Relaxed structures from a DFT study of C on O's site next to interstitial Cu in SiO2 (P3221)

They can include metastable forms, forms that only their symmetry keeps from distorting, and reference structures, such as a clean host or a free molecule. Many lattices were held, and may come from another functional. Learned potentials proposed many of the starting structures, and made any amorphous part.

A supercell with the defect (1 C, 1 Cu, 47 O and 24 Si atoms, net moment 1 μB), relaxed in r2SCAN:
73
Lattice="0 -8.5203 -5.416 0 8.5203 -5.416 9.8384 0 -5.416" pbc="T T T"
O 8.075 0.625 -13.781
O 8.713 3.143 -13.299
O 6.308 -1.219 -13.213
Si 9.486 -4.188 -12.759
Si 9.687 4.267 -12.673
Si 7.172 -0.002 -12.609
O 8.603 -2.96 -12.136
O 6.137 1.098 -12.036
O 8.791 5.431 -12.005
O 3.277 -0.674 -11.515
O 8.132 -0.512 -11.409
O 5.703 3.616 -11.426
Si 8.683 -1.942 -10.887
Si 8.695 6.562 -10.854
Si 3.746 -2.059 -10.849
Si 6.194 2.187 -10.846
O 7.708 2.356 -10.355
O 7.696 -6.059 -10.212
O 5.211 -1.857 -10.202
O 2.761 2.311 -10.174
O 2.715 -2.521 -9.688
O 7.736 -2.458 -9.68
O 7.725 6.021 -9.672
O 5.257 1.714 -9.623
O 0.309 1.638 -9.537
Si 1.24 -2.224 -9.086
Si 6.273 -2.243 -9.055
Si 8.641 2.035 -9.076
Si 8.667 -6.541 -9.009
Si 3.778 1.916 -9
Si 6.279 6.23 -8.998
O 0.533 -3.58 -8.599
O 8.18 0.657 -8.373
O 5.686 4.846 -8.423
O 5.862 -3.634 -8.342
O 3.284 0.542 -8.32
O 8.478 3.259 -8.044
O 3.894 -5.311 -7.915
O 6.271 -1.092 -7.926
O 3.839 3.069 -7.867
O 1.384 -1.195 -7.834
Si 4.901 -4.258 -7.233
Si 2.293 -0.027 -7.188
Si 7.207 0.035 -7.249
Si 4.77 4.225 -7.239
O 3.951 -3.07 -6.573
O 6.247 1.157 -6.606
O 3.804 5.344 -6.598
O 1.293 -7.536 -6.493
O 1.355 1.106 -6.531
Cu 2.243 -3.956 -6.352
C 0.704 -4.869 -6.113
O 8.095 -0.608 -6.07
O 0.802 3.633 -6.119
O 5.713 3.651 -6.056
O 3.247 -0.602 -6.006
Si 1.239 -6.367 -5.36
Si 3.844 -1.933 -5.362
Si 1.3 2.276 -5.41
Si 6.229 2.258 -5.425
O 0.339 -1.769 -4.865
O 2.769 2.523 -4.783
O 0.312 6.925 -4.837
O 5.298 -1.716 -4.748
O 2.819 -2.515 -4.254
O 5.223 1.76 -4.255
O 0.314 1.849 -4.202
Si 1.311 -2.276 -3.672
Si 3.768 2.03 -3.616
O 0.776 -3.648 -3.022
O 3.22 0.692 -2.916
O 1.398 -1.157 -2.52
Si 2.296 -0.03 -1.796

A supercell with the defect (1 C, 1 Cu, 47 O and 24 Si atoms, net moment 1 μB), relaxed in HSE06:
73
Lattice="0 -8.5203 -5.416 0 8.5203 -5.416 9.8384 0 -5.416" pbc="T T T"
O 8.065 0.645 -13.775
O 8.722 3.155 -13.308
O 6.325 -1.221 -13.215
Si 9.489 -4.191 -12.761
Si 9.697 4.266 -12.672
Si 7.18 -0.004 -12.608
O 8.609 -2.972 -12.127
O 6.138 1.077 -12.021
O 8.804 5.42 -11.994
O 3.282 -0.685 -11.529
O 8.151 -0.518 -11.424
O 5.713 3.599 -11.441
Si 3.739 -2.064 -10.851
Si 8.684 -1.946 -10.89
Si 8.688 6.553 -10.852
Si 6.188 2.176 -10.846
O 7.696 2.345 -10.346
O 7.684 -6.047 -10.203
O 5.194 -1.862 -10.192
O 2.741 2.311 -10.157
O 2.697 -2.516 -9.702
O 7.723 -2.448 -9.693
O 7.708 6.011 -9.684
O 5.239 1.719 -9.632
O 0.29 1.636 -9.545
Si 1.233 -2.217 -9.085
Si 6.269 -2.233 -9.057
Si 8.64 2.037 -9.078
Si 8.658 -6.531 -9.009
Si 3.77 1.921 -8.997
Si 6.275 6.231 -8.996
O 0.54 -3.571 -8.586
O 8.192 0.667 -8.359
O 5.679 4.854 -8.418
O 5.874 -3.617 -8.329
O 3.289 0.551 -8.311
O 8.486 3.267 -8.059
O 3.909 -5.297 -7.93
O 6.275 -1.073 -7.943
O 3.84 3.074 -7.871
O 1.393 -1.189 -7.84
Si 7.214 0.036 -7.25
Si 4.913 -4.255 -7.234
Si 2.302 -0.031 -7.186
Si 4.769 4.224 -7.239
O 3.968 -3.08 -6.559
O 6.261 1.154 -6.599
O 3.805 5.335 -6.589
O 1.304 -7.543 -6.484
O 1.369 1.095 -6.521
Cu 2.253 -3.966 -6.353
C 0.701 -4.884 -6.12
O 8.091 -0.627 -6.08
O 0.809 3.617 -6.13
O 5.713 3.644 -6.066
O 3.255 -0.617 -6.016
Si 1.231 -6.376 -5.357
Si 3.845 -1.941 -5.36
Si 1.3 2.269 -5.41
Si 6.226 2.258 -5.427
O 0.332 -1.779 -4.86
O 2.759 2.524 -4.772
O 0.291 6.926 -4.822
O 5.286 -1.709 -4.73
O 2.81 -2.518 -4.263
O 5.212 1.762 -4.268
O 0.304 1.848 -4.215
Si 1.312 -2.271 -3.672
Si 3.768 2.039 -3.617
O 0.783 -3.634 -3.01
O 3.229 0.709 -2.904
O 1.408 -1.141 -2.536
Si 2.305 -0.027 -1.798

A supercell with the defect (1 C, 1 Cu, 47 O and 24 Si atoms, net moment 1 μB), relaxed in PBEsol:
73
Lattice="0 -8.5203 -5.416 0 8.5203 -5.416 9.8384 0 -5.416" pbc="T T T"
O 8.081 0.598 -13.804
O 8.698 3.125 -13.283
O 6.286 -1.224 -13.2
Si 9.482 -4.185 -12.752
Si 9.679 4.264 -12.675
Si 7.167 0.001 -12.612
O 8.582 -2.945 -12.153
O 6.13 1.122 -12.057
O 8.774 5.443 -12.024
O 3.263 -0.653 -11.493
O 8.124 -0.493 -11.392
O 5.694 3.64 -11.402
Si 8.683 -1.935 -10.887
Si 8.702 6.569 -10.854
Si 3.747 -2.053 -10.848
Si 6.202 2.198 -10.844
O 7.73 2.379 -10.368
O 7.721 -6.054 -10.232
O 5.226 -1.844 -10.217
O 2.79 2.323 -10.194
O 2.733 -2.539 -9.669
O 7.752 -2.47 -9.664
O 7.743 6.014 -9.658
O 5.283 1.698 -9.607
O 0.335 1.632 -9.526
Si 6.273 -2.253 -9.053
Si 1.244 -2.236 -9.084
Si 8.645 2.028 -9.072
Si 8.678 -6.552 -9.013
Si 3.789 1.907 -9
Si 6.282 6.227 -8.998
O 0.521 -3.604 -8.62
O 5.852 -3.663 -8.361
O 8.173 0.631 -8.397
O 5.687 4.828 -8.439
O 3.281 0.518 -8.34
O 8.467 3.237 -8.011
O 3.868 -5.333 -7.894
O 6.253 -1.113 -7.902
O 1.367 -1.213 -7.815
O 3.831 3.052 -7.847
Si 4.885 -4.265 -7.232
Si 2.284 -0.029 -7.189
Si 7.199 0.032 -7.249
Si 4.766 4.225 -7.237
O 3.932 -3.053 -6.594
O 1.334 1.116 -6.551
O 6.23 1.168 -6.623
O 3.789 5.357 -6.615
O 1.279 -7.504 -6.52
Cu 2.236 -3.922 -6.349
C 0.711 -4.83 -6.088
O 8.097 -0.585 -6.052
O 0.802 3.654 -6.104
O 3.242 -0.578 -5.988
O 5.715 3.674 -6.037
Si 1.252 -6.346 -5.361
Si 3.843 -1.924 -5.358
Si 1.302 2.28 -5.411
Si 6.236 2.265 -5.425
O 0.352 -1.752 -4.879
O 0.334 6.932 -4.852
O 5.316 -1.708 -4.767
O 2.787 2.526 -4.802
O 2.838 -2.516 -4.225
O 0.331 1.84 -4.185
O 5.245 1.753 -4.237
Si 1.309 -2.282 -3.672
Si 3.771 2.015 -3.618
O 0.77 -3.672 -3.044
O 3.219 0.657 -2.941
O 1.368 -1.171 -2.497
Si 2.283 -0.03 -1.797

A supercell with the defect (1 C, 1 Cu, 47 O and 24 Si atoms, net moment 1 μB), relaxed in RPBE:
73
Lattice="0 -8.5203 -5.416 0 8.5203 -5.416 9.8384 0 -5.416" pbc="T T T"
O 8.068 0.581 -13.822
O 8.692 3.113 -13.274
O 6.27 -1.235 -13.18
Si 9.469 -4.195 -12.742
Si 9.674 4.264 -12.677
Si 7.159 0 -12.612
O 8.57 -2.942 -12.152
O 6.118 1.129 -12.06
O 8.752 5.449 -12.044
O 3.261 -0.636 -11.474
O 8.133 -0.478 -11.39
O 5.706 3.661 -11.392
Si 8.69 -1.927 -10.886
Si 8.699 6.567 -10.857
Si 3.748 -2.048 -10.842
Si 6.209 2.208 -10.842
O 7.747 2.384 -10.377
O 7.735 -6.041 -10.246
O 5.24 -1.835 -10.226
O 2.799 2.32 -10.21
O 7.77 -2.47 -9.651
O 7.743 6.002 -9.655
O 2.747 -2.55 -9.65
O 5.296 1.701 -9.595
O 0.344 1.608 -9.516
Si 6.28 -2.261 -9.053
Si 1.244 -2.248 -9.08
Si 8.65 2.016 -9.071
Si 8.678 -6.561 -9.016
Si 3.789 1.902 -9.003
Si 6.277 6.229 -8.999
O 0.526 -3.625 -8.616
O 5.666 4.821 -8.461
O 5.862 -3.69 -8.386
O 3.283 0.501 -8.354
O 8.176 0.606 -8.409
O 8.452 3.22 -7.999
O 3.865 -5.341 -7.877
O 6.243 -1.131 -7.883
O 1.348 -1.213 -7.81
O 3.805 3.047 -7.84
Si 4.893 -4.26 -7.234
Si 2.274 -0.022 -7.193
Si 7.196 0.027 -7.247
Si 4.75 4.228 -7.242
O 3.953 -3.021 -6.613
O 1.321 1.135 -6.568
O 6.221 1.174 -6.635
O 3.769 5.366 -6.621
O 1.263 -7.495 -6.542
Cu 2.224 -3.917 -6.352
C 0.684 -4.834 -6.065
O 0.798 3.677 -6.085
O 3.233 -0.553 -5.976
O 8.102 -0.569 -6.038
O 5.714 3.689 -6.039
Si 1.248 -6.352 -5.36
Si 3.852 -1.903 -5.36
Si 1.305 2.29 -5.408
Si 6.24 2.273 -5.431
O 0.368 -1.739 -4.884
O 0.343 6.919 -4.861
O 5.328 -1.668 -4.77
O 2.8 2.538 -4.807
O 2.858 -2.514 -4.216
O 5.259 1.749 -4.232
O 0.347 1.828 -4.172
Si 1.318 -2.287 -3.671
Si 3.778 2.012 -3.617
O 0.777 -3.688 -3.053
O 3.227 0.641 -2.951
O 1.36 -1.182 -2.482
Si 2.28 -0.03 -1.797
